Relaxed surfaces of Zn10CdMg9O20 (Pm)

Miller indices refer to the conventional cell with roughly a = 5.2 Å, b = 16.4 Å, c = 5.6 Å, beta = 90.0°. A slab's termination, or an adsorbate's site, needn't be the most stable one. Unless it was free, the lattice is the bulk crystal's, which may come from another functional.

A (001) slab (2 Cd, 18 Mg, 40 O and 20 Zn atoms), relaxed in r2SCAN+rVV10 with the first 40 atoms held:
80
Lattice="5.1646 0 0 0 16.3889 0 0 0 23.813" pbc="T T F"
O 3.189 1.624 9.979
Mg 5.16 1.61 10.019
Mg 5.157 4.819 10.022
O 3.193 4.873 9.983
Cd 0.031 8.194 10.05
O 2.967 8.194 9.997
O 3.193 11.516 9.983
Mg 5.157 11.57 10.022
O 3.189 14.765 9.979
Mg 5.16 14.779 10.019
O 0.595 0 10.939
Zn 2.582 0 10.941
O 0.597 3.213 10.944
Zn 2.581 3.247 10.944
Zn 2.581 13.142 10.944
O 0.597 13.176 10.944
O 0.627 6.354 10.998
Zn 2.596 6.49 10.955
Zn 2.596 9.899 10.955
O 0.627 10.035 10.998
Zn 0.002 0 12.815
O 3.176 0 12.82
Zn 0.003 3.247 12.817
O 3.177 3.262 12.824
O 3.18 6.53 12.84
Zn 5.158 6.48 12.84
O 3.18 9.859 12.84
Zn 5.158 9.908 12.84
Zn 0.003 13.142 12.817
O 3.177 13.127 12.824
O 0.622 8.194 13.566
Mg 2.583 1.629 13.732
Mg 2.583 4.892 13.738
Mg 2.581 8.194 13.685
Mg 2.583 11.497 13.738
Mg 2.583 14.76 13.732
O 0.61 1.622 13.776
O 0.612 4.863 13.79
O 0.612 11.526 13.79
O 0.61 14.767 13.776
O 3.184 0 7.254
O 3.187 3.264 7.259
O 3.204 6.53 7.289
O 3.204 9.859 7.289
O 3.187 13.125 7.259
Zn 5.03 6.518 7.443
Zn 5.03 9.871 7.443
Zn 5.003 0 7.46
Zn 5.007 3.258 7.462
Zn 5.007 13.131 7.462
O 0.656 8.194 7.886
Mg 2.586 1.631 8.046
Mg 2.6 8.194 7.996
Mg 2.586 14.758 8.046
O 0.623 1.627 8.126
O 0.627 4.884 8.13
Mg 2.591 4.898 8.054
O 0.627 11.505 8.13
Mg 2.591 11.491 8.054
O 0.623 14.762 8.126
O 3.216 1.625 15.62
O 3.217 4.882 15.626
O 3.001 8.194 15.632
O 3.217 11.507 15.626
O 3.216 14.764 15.62
Mg 0.01 1.613 15.705
Mg 0.008 4.841 15.723
Mg 0.008 11.548 15.723
Mg 0.01 14.776 15.705
Cd 0.042 8.194 15.772
Zn 2.431 0 16.289
Zn 2.432 3.249 16.292
Zn 2.432 6.488 16.323
Zn 2.432 9.901 16.323
Zn 2.432 13.14 16.292
O 0.616 0 16.511
O 0.618 3.223 16.511
O 0.618 13.165 16.511
O 0.629 6.374 16.674
O 0.629 10.015 16.674

A (010) slab (1 Cd, 9 Mg, 20 O and 10 Zn atoms), relaxed in r2SCAN+rVV10 with the first 16 atoms held:
40
Lattice="5.1646 0 0 0.0044 5.6252 0 0 0 29.104" pbc="T T F"
Zn 2.581 1.875 12.138
Zn 0.003 3.748 12.138
O 3.177 3.755 12.123
O 0.597 1.875 12.171
O 3.189 0.91 13.76
Mg 5.16 0.95 13.775
O 0.61 4.707 13.762
Mg 2.583 4.663 13.755
O 0.595 1.87 15.384
Zn 2.582 1.872 15.384
Zn 5.166 3.746 15.384
O 3.176 3.751 15.384
O 3.189 0.91 17.009
Mg 5.16 0.95 16.994
O 0.61 4.707 17.006
Mg 2.583 4.663 17.014
O 2.987 0.927 7.208
Cd 5.129 0.887 7.223
O 0.605 4.477 7.15
Mg 2.486 4.71 7.341
Zn 2.599 1.874 8.871
Zn 0.004 3.773 8.862
O 3.183 3.76 8.866
O 0.624 1.925 8.99
O 3.189 0.919 10.514
O 0.606 4.714 10.512
Mg 2.582 4.67 10.507
Mg 5.159 0.957 10.555
O 0.595 1.852 18.628
Zn 2.579 1.887 18.609
Zn 5.165 3.726 18.608
O 3.181 3.76 18.64
O 3.209 0.931 20.233
O 0.63 4.684 20.232
Mg 0.007 0.91 20.276
Mg 2.592 4.707 20.285
Zn 2.485 2.069 21.638
Zn 5.067 3.548 21.636
O 0.648 1.848 21.834
O 3.232 3.768 21.843

A (011) slab (2 Cd, 18 Mg, 40 O and 20 Zn atoms), relaxed in r2SCAN+rVV10 with the first 32 atoms held:
80
Lattice="5.1646 0 0 0.0044 17.3274 0 0 0 26.4208" pbc="T T F"
O 3.193 16.087 11.408
Mg 5.165 16.113 11.441
O 3.18 7.4 11.467
Zn 5.158 7.354 11.482
O 0.622 9.21 11.613
Mg 2.581 9.249 11.725
O 0.595 0.607 11.789
Zn 2.582 0.608 11.79
Zn 0.003 4.287 12.511
O 3.177 4.304 12.512
O 3.198 13.015 12.466
Mg 5.162 13.078 12.485
Mg 2.583 6.142 12.848
O 0.601 14.897 12.836
Zn 2.585 14.865 12.847
O 0.612 6.132 12.906
Zn 0.002 1.216 13.563
O 3.176 1.218 13.568
Cd 0.036 9.895 13.607
O 2.971 9.878 13.557
O 0.61 3.062 13.945
Mg 2.583 3.055 13.901
Zn 2.601 11.801 13.91
O 0.631 11.944 13.907
O 3.198 6.732 14.623
Zn 0.007 15.473 14.619
O 3.181 15.461 14.63
Mg 5.162 6.694 14.677
Zn 2.601 8.577 15.017
O 0.614 17.321 14.998
Mg 2.588 17.3 14.959
O 0.631 8.462 15.102
O 3.186 2.501 7.239
Zn 5.016 2.629 7.484
Mg 2.481 4.196 7.626
O 0.608 4.324 7.594
O 3.184 16.731 8.311
Mg 2.573 1.199 8.514
Zn 5.003 16.825 8.525
O 0.61 1.242 8.636
O 3.181 4.952 9.28
Mg 5.15 5.019 9.292
O 3.182 13.639 9.374
Zn 5.003 13.718 9.563
Mg 2.584 15.441 9.582
O 0.62 15.473 9.662
O 0.592 6.767 9.75
Zn 2.422 6.59 9.92
O 3.178 1.849 10.352
Mg 5.158 1.886 10.431
O 3.185 10.541 10.457
Zn 5.018 10.612 10.595
Mg 2.585 12.345 10.648
O 0.584 3.724 10.713
Zn 2.568 3.67 10.735
O 0.618 12.389 10.718
O 3.206 3.669 15.69
O 3.18 12.339 15.725
Zn 5.156 12.435 15.703
Mg 0.003 3.687 15.781
Zn 2.428 5.439 15.8
O 0.605 5.48 16.011
Mg 2.583 14.183 15.992
O 0.606 14.254 16.097
Zn 5.016 9.384 16.557
O 3.209 0.587 16.743
O 3.184 9.235 16.717
Mg 0.005 0.62 16.829
Zn 2.426 2.342 16.844
O 0.618 11.063 17.023
O 0.609 2.412 17.056
Mg 2.577 11.01 17.111
O 3.209 14.826 17.79
Mg 5.167 14.896 17.927
Zn 2.43 16.577 17.891
O 0.616 16.684 18.116
O 2.992 11.697 18.89
Cd 5.1 11.796 18.981
Zn 2.446 13.487 18.962
O 0.641 13.733 19.33

A (021) slab (3 Cd, 27 Mg, 60 O and 30 Zn atoms), relaxed in r2SCAN+rVV10 with the first 52 atoms held:
120
Lattice="5.1646 0 0 0.0088 19.8788 0 0 0 28.9059" pbc="T T F"
O 2.971 10.464 11.511
Cd 0.036 10.494 11.555
Mg 2.583 6.675 11.828
O 0.612 6.681 11.886
Zn 0.003 4.798 11.999
O 3.177 4.814 11.996
O 0.595 1.059 12.289
Zn 2.582 1.059 12.29
O 3.198 19.055 12.416
Mg 5.169 19.089 12.441
Mg 2.587 15.305 12.727
O 0.617 15.358 12.753
O 3.184 13.446 12.913
Zn 5.163 13.486 12.885
Zn 2.601 9.601 13.266
O 3.198 7.718 13.38
Mg 5.162 7.696 13.442
O 0.631 9.514 13.378
O 0.61 4.001 13.709
Mg 2.583 3.982 13.669
Zn 0.002 2.12 13.835
O 3.176 2.123 13.839
O 0.606 18.291 14.111
Zn 2.59 18.263 14.13
O 3.202 16.378 14.258
Mg 5.166 16.445 14.259
O 0.627 12.484 14.454
Mg 2.586 12.551 14.552
O 3.184 10.701 14.798
Zn 5.163 10.66 14.825
O 0.601 6.894 15.111
Zn 2.585 6.922 15.092
O 3.193 5.037 15.215
Mg 5.165 5.048 15.256
O 0.61 1.327 15.545
Mg 2.583 1.296 15.513
Zn 0.012 19.323 15.674
O 3.186 19.315 15.688
O 0.636 15.732 15.933
Zn 2.605 15.595 15.974
O 2.975 13.648 16.149
Cd 0.04 13.678 16.193
O 0.617 9.865 16.524
Mg 2.587 9.859 16.465
Zn 0.007 7.981 16.636
O 3.181 7.998 16.634
O 0.6 4.242 16.926
Zn 2.587 4.243 16.927
O 3.193 2.36 17.054
Mg 5.165 2.394 17.078
O 0.621 18.541 17.391
Mg 2.592 18.489 17.364
Mg 2.502 3.36 7.322
O 0.629 3.47 7.25
O 3.204 1.622 7.39
Zn 5.035 1.806 7.592
O 0.629 12.105 8.132
Mg 2.504 11.982 8.231
O 3.221 10.249 8.327
Zn 5.07 10.415 8.474
O 0.632 6.397 8.634
O 3.204 4.535 8.711
Mg 0.009 4.596 8.697
Zn 2.458 6.286 8.896
Mg 2.588 0.708 8.967
O 0.621 0.786 9.076
O 3.205 18.797 9.252
Zn 5.031 18.938 9.442
Mg 5.169 13.307 9.519
O 0.619 15.131 9.472
O 3.201 13.203 9.584
O 0.64 9.275 9.839
Zn 2.439 14.953 9.765
Mg 2.591 9.338 9.889
Zn 0.015 7.44 10.109
O 3.204 7.495 10.167
O 0.594 3.753 10.428
Zn 2.581 3.705 10.467
O 3.185 1.842 10.561
Mg 0.002 1.901 10.625
O 0.629 18.003 10.93
Mg 2.588 17.978 10.856
Zn 0.013 16.116 10.994
O 3.201 16.122 11.065
O 0.618 12.569 11.26
Zn 2.583 12.391 11.352
Zn 5.157 16.686 17.52
O 3.184 16.622 17.57
O 3.212 10.918 18.008
O 0.655 12.714 18.033
Zn 2.615 12.811 17.953
Mg 5.167 10.89 18.117
Mg 2.589 7.127 18.292
O 0.607 7.184 18.364
Zn 0.002 5.324 18.471
O 3.18 5.271 18.506
O 0.627 1.574 18.725
Zn 2.597 1.57 18.79
O 3.224 19.567 18.879
Mg 0.015 19.623 18.956
Zn 5.047 14.016 19.168
O 0.632 15.767 19.186
Mg 2.594 15.746 19.282
O 3.213 13.931 19.376
Zn 2.447 9.946 19.478
O 0.626 10.063 19.709
O 3.21 8.22 19.853
Zn 5.04 2.723 20.041
Mg 0.011 8.281 19.978
Mg 2.595 4.395 20.225
O 0.625 4.471 20.217
O 3.211 2.58 20.288
Zn 2.475 18.657 20.398
O 0.657 18.992 20.662
O 3.002 16.899 20.808
Cd 5.112 17.026 20.856
Zn 2.459 7.184 21.328
Mg 5.089 5.629 21.62
O 0.629 7.364 21.551
O 3.215 5.518 21.676

A (001) slab (3 Cd, 27 Mg, 60 O and 30 Zn atoms), relaxed in r2SCAN+rVV10 with the first 60 atoms held:
120
Lattice="5.1646 0 0 0 16.3889 0 0 0 29.4382" pbc="T T F"
O 0.595 0 10.939
Zn 2.582 0 10.941
O 0.597 3.213 10.944
Zn 2.581 3.247 10.944
Zn 2.581 13.142 10.944
O 0.597 13.176 10.944
O 0.627 6.354 10.998
Zn 2.596 6.49 10.955
Zn 2.596 9.899 10.955
O 0.627 10.035 10.998
Zn 0.002 0 12.815
O 3.176 0 12.82
Zn 0.003 3.247 12.817
O 3.177 3.262 12.824
O 3.18 6.53 12.84
Zn 5.158 6.48 12.84
O 3.18 9.859 12.84
Zn 5.158 9.908 12.84
Zn 0.003 13.142 12.817
O 3.177 13.127 12.824
O 0.622 8.194 13.566
Mg 2.583 1.629 13.732
Mg 2.583 4.892 13.738
Mg 2.581 8.194 13.685
Mg 2.583 11.497 13.738
Mg 2.583 14.76 13.732
O 0.61 1.622 13.776
O 0.612 4.863 13.79
O 0.612 11.526 13.79
O 0.61 14.767 13.776
Mg 0 1.61 15.644
O 3.193 1.624 15.604
Mg 5.162 4.819 15.647
O 3.198 4.873 15.608
O 2.971 8.194 15.622
O 3.198 11.516 15.608
Mg 5.162 11.57 15.647
Mg 0 14.779 15.644
O 3.193 14.765 15.604
Cd 0.036 8.194 15.675
O 0.6 0 16.565
Zn 2.587 0 16.566
O 0.601 3.213 16.569
Zn 2.585 3.247 16.569
O 0.631 6.354 16.623
Zn 2.601 6.49 16.58
Zn 2.601 9.899 16.58
O 0.631 10.035 16.623
Zn 2.585 13.142 16.569
O 0.601 13.176 16.569
Zn 0.006 0 18.44
O 3.18 0 18.446
Zn 0.007 3.247 18.442
O 3.181 3.262 18.449
Zn 0.007 13.142 18.442
O 3.181 13.127 18.449
O 3.184 6.53 18.465
Zn 5.163 6.48 18.465
O 3.184 9.859 18.465
Zn 5.163 9.908 18.465
O 3.163 0 7.272
O 3.166 3.263 7.278
O 3.183 6.53 7.307
O 3.183 9.859 7.307
O 3.166 13.126 7.278
Zn 4.98 0 7.5
Zn 4.985 3.254 7.496
Zn 5.01 6.516 7.465
Zn 5.01 9.873 7.465
Zn 4.985 13.134 7.496
O 0.634 8.194 7.909
Mg 2.578 8.194 8.008
Mg 2.562 1.631 8.059
Mg 2.57 4.897 8.068
Mg 2.57 11.492 8.068
Mg 2.562 14.758 8.059
O 0.6 1.627 8.163
O 0.606 4.884 8.155
O 0.606 11.505 8.155
O 0.6 14.762 8.163
O 3.174 1.623 9.991
O 3.18 4.871 9.997
O 2.953 8.194 10.012
O 3.18 11.518 9.997
O 3.174 14.765 9.991
Mg 5.139 1.611 10.065
Mg 5.14 4.824 10.051
Cd 0.01 8.194 10.074
Mg 5.14 11.565 10.051
Mg 5.139 14.778 10.065
O 0.6 8.194 19.221
Mg 2.567 1.629 19.307
Mg 2.566 4.892 19.316
Mg 2.562 8.194 19.271
Mg 2.566 11.496 19.316
Mg 2.567 14.76 19.307
O 0.6 1.624 19.385
O 0.598 4.871 19.426
O 0.598 11.518 19.426
O 0.6 14.765 19.385
O 3.194 1.626 21.202
O 3.194 4.884 21.215
O 2.979 8.194 21.224
O 3.194 11.505 21.215
O 3.194 14.762 21.202
Mg 5.152 1.615 21.315
Mg 5.152 14.774 21.315
Mg 5.147 4.843 21.351
Cd 0.011 8.194 21.425
Mg 5.147 11.546 21.351
Zn 2.41 0 21.869
Zn 2.409 3.249 21.876
Zn 2.405 6.487 21.911
Zn 2.405 9.901 21.911
Zn 2.409 13.139 21.876
O 0.596 0 22.108
O 0.597 3.22 22.121
O 0.597 13.169 22.121
O 0.611 6.37 22.303
O 0.611 10.019 22.303
